Relaxed point defects in AgCd2InSe4 (I-42m)

Each is one defect in a periodic cell, named by the atoms that it adds and removes. Nearby atoms may have rearranged, and its site needn't be the most stable one. Unless it was free, the lattice is the bulk crystal's, which may come from another functional.

Ag in place of one Cd atom (Ag13Cd23In12Se48, charge -1), relaxed in r2SCAN:
96
Lattice="-9.2219 -9.2219 -6.0251 9.2219 -9.2219 -6.0251 6.1479 -6.1479 12.0502" pbc="T T T"
Se -1.536 -16.882 -10.56
Ag -0.007 -15.367 -9.041
Se 1.507 -16.908 -7.519
Se -1.505 -13.83 -7.513
Se 4.628 -13.807 -7.5
In 0.053 -18.425 -6.049
Ag -3.053 -15.352 -6.03
Ag 3.066 -15.4 -6.036
In -6.14 -12.284 -6.018
In -0.042 -12.316 -6.049
In 6.141 -12.294 -6.033
Ag 3.073 -9.236 -6.029
Se 1.517 -13.804 -4.555
Se -7.658 -10.771 -4.555
Se -4.641 -7.657 -4.55
Se -1.502 -16.937 -4.549
Se 4.643 -16.929 -4.532
Se 7.664 -13.805 -4.547
Se -1.514 -10.764 -4.536
Se 4.634 -10.789 -4.538
Se 1.522 -7.661 -4.544
Cd 3.085 -18.456 -3.002
Cd 0.014 -15.371 -3.031
Cd 6.153 -15.363 -3.012
Cd -3.068 -12.294 -3.016
Cd 3.07 -12.305 -3.026
Cd 9.223 -12.277 -3.019
Cd -6.172 -9.191 -2.982
Cd 0.002 -9.218 -3.012
Cd 6.181 -9.201 -3.046
Cd -3.091 -6.144 -3.016
Cd 3.093 -6.146 -3.014
Se 4.586 -20.007 -1.47
Se 1.566 -16.881 -1.481
Se 7.711 -16.877 -1.487
Se -1.549 -13.859 -1.486
Se 4.587 -13.854 -1.479
Se -4.581 -10.741 -1.485
Se 1.567 -10.735 -1.485
Se 7.716 -10.729 -1.477
Se -1.563 -7.702 -1.481
Se 4.602 -7.709 -1.479
Se 1.57 -4.588 -1.479
Ag 6.132 -24.572 -0.002
Ag 0.015 -18.448 0.005
Ag 6.167 -18.448 0.007
In -3.06 -15.371 0.002
In 3.085 -15.378 0.006
In 9.228 -15.373 0.002
Ag -6.141 -12.3 -0.001
Ag 0.005 -12.292 -0.005
Ag 6.157 -12.289 -0.014
In -3.078 -9.223 0
In 3.09 -9.219 -0.014
Ag 0.001 -6.145 -0.003
Se 1.573 -20.006 1.477
Se 7.686 -20.006 1.49
Se -1.547 -16.885 1.484
Se 4.588 -16.889 1.481
Se 10.743 -16.881 1.484
Se -4.577 -13.858 1.482
Se 1.568 -13.851 1.476
Se 7.705 -13.856 1.476
Se 10.744 -10.751 1.495
Se -1.556 -10.736 1.481
Se 4.599 -10.734 1.476
Se 1.569 -7.707 1.472
Se 4.587 -4.593 1.487
Cd 3.102 -18.474 3.047
Cd 9.191 -18.468 2.981
Cd 0.006 -15.358 3.021
Cd 6.154 -15.382 3.013
Cd 12.296 -15.369 3.015
Cd -3.07 -12.294 3.03
Cd 3.083 -12.289 3.006
Cd 9.224 -12.301 3.013
Cd 0.006 -9.217 3.011
Cd 6.168 -9.216 2.999
Cd 3.079 -6.147 3.014
Se 1.513 -16.924 4.539
Se 7.66 -16.935 4.548
Se -1.498 -13.805 4.546
Se 4.639 -13.809 4.54
Se 10.771 -13.815 4.538
Se 1.53 -10.777 4.528
Se 7.667 -10.778 4.546
Se 4.649 -7.663 4.541
Se 1.513 -4.63 4.54
Ag 3.066 -15.359 6.025
In 6.153 -12.297 6.022
Ag 3.079 -9.216 6.02
In 12.322 -12.344 6.051
In -0.022 -12.245 6.051
Se 4.637 -10.781 7.504
Cd 6.155 -9.222 9.038
Se 4.594 -7.714 10.562
